Relaxed structures from a DFT study of gaseous SiCpF3; name: (cyclopentadienyl)trifluorosilane

They can include metastable forms and fragments. An ion may have rearranged or come apart. Learned potentials proposed many of the starting structures.

The neutral form of SiCpF3 (5 C, 3 F, 5 H and 1 Si atoms, singlet), relaxed in ωB97X-D3(BJ):
14
pbc="F F F"
Si 1.79 -0.277 0.304
C -0.308 1.1 -0.701
C 0.15 0.521 0.604
C -0.834 -0.578 0.874
C -1.677 -0.674 -0.183
C -1.351 0.365 -1.158
H 0.169 1.948 -1.195
H 0.288 1.247 1.423
H -0.816 -1.209 1.764
H -2.478 -1.407 -0.297
H -1.872 0.515 -2.106
F 1.748 -1.348 -0.856
F 2.88 0.806 -0.084
F 2.309 -1.009 1.61

The cation of SiCpF3 (5 C, 3 F, 5 H and 1 Si atoms, charge +1, doublet), relaxed in ωB97X-D3(BJ):
14
pbc="F F F"
Si 1.731 -0.706 0.528
C -0.657 -0.701 -0.899
C 0.483 0.194 -0.591
C -0.165 1.298 0.155
C -1.516 0.976 0.395
C -1.814 -0.235 -0.243
H -0.594 -1.596 -1.527
H 1.098 0.499 -1.457
H 0.343 2.211 0.481
H -2.212 1.582 0.98
H -2.783 -0.739 -0.243
F 2.847 0.322 0.9
F 2.287 -1.922 -0.28
F 0.951 -1.181 1.801

The anion of SiCpF3 (5 C, 3 F, 5 H and 1 Si atoms, charge -1, doublet), relaxed in ωB97X-D3(BJ):
14
pbc="F F F"
Si 1.539 -0.884 -0.647
C 0.012 1.338 0.393
C 0.131 -0.046 0.813
C -1.125 -0.684 0.465
C -1.887 0.224 -0.245
C -1.181 1.479 -0.29
H 0.787 2.097 0.519
H 0.747 -0.362 1.661
H -1.367 -1.732 0.658
H -2.852 0.021 -0.719
H -1.525 2.382 -0.805
F 2.382 -1.397 -1.994
F 2.798 -0.102 0.065
F 1.54 -2.333 0.128
